Relaxed surfaces of NbPd6In (P4/mmm)

Miller indices refer to the conventional cell with roughly a = 4.0 Å, c = 8.0 Å. A slab's termination, or an adsorbate's site, needn't be the most stable one. Unless it was free, the lattice is the bulk crystal's, which may come from another functional.

A (112) slab (4 In, 4 Nb and 24 Pd atoms), relaxed in RPBE:
32
Lattice="5.6957 0 0 0 9.8951 0 0 0 21.8835" pbc="T T F"
In 0 3.31 7.334
Pd 1.451 0.734 7.421
Pd 4.245 0.734 7.421
Pd 0 8.222 7.446
Pd 2.848 3.307 7.493
Pd 1.432 5.876 7.469
Pd 4.264 5.876 7.469
Nb 2.848 8.296 7.697
Nb 0 6.594 9.629
In 2.848 1.643 9.706
Pd 0 1.683 9.753
Pd 1.424 4.24 9.832
Pd 4.272 4.24 9.832
Pd 2.848 6.62 9.782
Pd 1.403 9.016 9.779
Pd 4.293 9.016 9.779
Pd 2.848 0.016 12.131
Pd 1.445 2.578 12.104
Pd 4.251 2.578 12.104
Pd 0 4.974 12.102
Pd 1.424 7.354 12.051
Pd 4.272 7.354 12.051
In 0 0.056 12.177
Nb 2.848 4.999 12.255
Nb 0 3.298 14.187
Pd 2.848 3.371 14.437
Pd 1.416 5.718 14.414
Pd 4.28 5.718 14.414
Pd 0 8.287 14.39
Pd 1.397 0.965 14.463
Pd 4.299 0.965 14.463
In 2.848 8.284 14.549

A (112) slab with O added as an adsorbate (8 In, 8 Nb, 1 O and 48 Pd atoms), relaxed in RPBE with the first 32 atoms held:
65
Lattice="-11.3914 0 0 -5.6957 -9.8951 0 0 0 21.8835" pbc="T T F"
In -11.391 -6.585 6.084
In -5.696 -6.585 6.084
Pd -15.636 -9.161 6.171
Pd -12.842 -9.161 6.171
Pd -9.941 -9.161 6.171
Pd -7.146 -9.161 6.171
Pd -14.239 -6.588 6.243
Pd -8.544 -6.588 6.243
Pd -12.823 -4.019 6.219
Pd -9.96 -4.019 6.219
Pd -7.128 -4.019 6.219
Pd -4.264 -4.019 6.219
Pd -11.391 -1.673 6.196
Pd -5.696 -1.673 6.196
Nb -8.544 -1.599 6.447
Nb -2.848 -1.599 6.447
Nb -11.391 -3.301 8.379
Nb -5.696 -3.301 8.379
In -14.239 -8.252 8.456
In -8.544 -8.252 8.456
Pd -11.391 -8.212 8.503
Pd -5.696 -8.212 8.503
Pd -8.544 -3.275 8.532
Pd -2.848 -3.275 8.532
Pd -9.988 -0.88 8.529
Pd -7.099 -0.88 8.529
Pd -4.293 -0.88 8.529
Pd -1.403 -0.88 8.529
Pd -12.815 -5.655 8.582
Pd -9.968 -5.655 8.582
Pd -7.119 -5.655 8.582
Pd -4.272 -5.655 8.582
Pd -11.391 -4.922 10.844
Pd -5.696 -4.911 10.83
Pd -12.815 -2.539 10.794
Pd -9.968 -2.539 10.794
Pd -7.12 -2.532 10.803
Pd -4.272 -2.532 10.803
Pd -14.235 -9.869 10.862
Pd -8.548 -9.869 10.862
In -11.391 -9.841 10.916
In -5.696 -9.828 10.897
Pd -12.827 -7.321 10.855
Pd -9.955 -7.321 10.855
Pd -7.131 -7.304 10.861
Pd -4.261 -7.304 10.861
Nb -8.515 -4.921 10.981
Nb -2.876 -4.921 10.981
Nb -11.391 -6.578 12.936
Pd -12.799 -4.17 13.148
Pd -9.984 -4.17 13.148
Pd -7.133 -4.143 13.14
Pd -4.259 -4.143 13.14
Pd -11.391 -1.632 13.108
Pd -5.696 -1.6 13.135
Pd -15.664 -8.976 13.156
Pd -7.119 -8.976 13.156
Pd -12.78 -8.93 13.199
Pd -10.003 -8.93 13.199
Pd -14.214 -6.522 13.16
Pd -8.569 -6.522 13.16
In -8.541 -1.606 13.266
In -2.85 -1.606 13.266
Nb -5.696 -6.553 13.393
O -5.696 -6.668 15.111

A (112) slab (8 In, 8 Nb and 48 Pd atoms), relaxed in RPBE with the first 32 atoms held:
64
Lattice="-11.3914 0 0 -5.6957 -9.8951 0 0 0 21.8835" pbc="T T F"
In -11.391 -6.585 6.084
In -5.696 -6.585 6.084
Pd -15.636 -9.161 6.171
Pd -12.842 -9.161 6.171
Pd -9.941 -9.161 6.171
Pd -7.146 -9.161 6.171
Pd -14.239 -6.588 6.243
Pd -8.544 -6.588 6.243
Pd -12.823 -4.019 6.219
Pd -9.96 -4.019 6.219
Pd -7.128 -4.019 6.219
Pd -4.264 -4.019 6.219
Pd -11.391 -1.673 6.196
Pd -5.696 -1.673 6.196
Nb -8.544 -1.599 6.447
Nb -2.848 -1.599 6.447
Nb -11.391 -3.301 8.379
Nb -5.696 -3.301 8.379
In -14.239 -8.252 8.456
In -8.544 -8.252 8.456
Pd -11.391 -8.212 8.503
Pd -5.696 -8.212 8.503
Pd -8.544 -3.275 8.532
Pd -2.848 -3.275 8.532
Pd -9.988 -0.88 8.529
Pd -7.099 -0.88 8.529
Pd -4.293 -0.88 8.529
Pd -1.403 -0.88 8.529
Pd -12.815 -5.655 8.582
Pd -9.968 -5.655 8.582
Pd -7.119 -5.655 8.582
Pd -4.272 -5.655 8.582
Pd -12.816 -2.543 10.803
Pd -9.967 -2.543 10.803
Pd -7.12 -2.541 10.803
Pd -4.271 -2.541 10.803
Pd -14.24 -9.88 10.88
Pd -8.543 -9.88 10.88
In -11.391 -9.842 10.923
In -5.696 -9.844 10.922
Pd -12.836 -7.319 10.855
Pd -9.947 -7.319 10.855
Pd -7.137 -7.32 10.858
Pd -4.254 -7.32 10.858
Pd -11.391 -4.924 10.852
Pd -5.696 -4.926 10.854
Nb -8.544 -4.901 11.004
Nb -2.847 -4.901 11.004
Nb -11.391 -6.595 12.937
Nb -5.696 -6.596 12.939
Pd -11.391 -1.61 13.139
Pd -5.696 -1.609 13.138
Pd -15.691 -8.937 13.206
Pd -12.788 -8.933 13.207
Pd -9.995 -8.933 13.207
Pd -7.091 -8.937 13.206
Pd -14.24 -6.526 13.183
Pd -8.543 -6.526 13.183
Pd -12.807 -4.18 13.161
Pd -9.976 -4.18 13.161
Pd -7.114 -4.177 13.158
Pd -4.278 -4.177 13.158
In -8.546 -1.613 13.297
In -2.846 -1.613 13.297
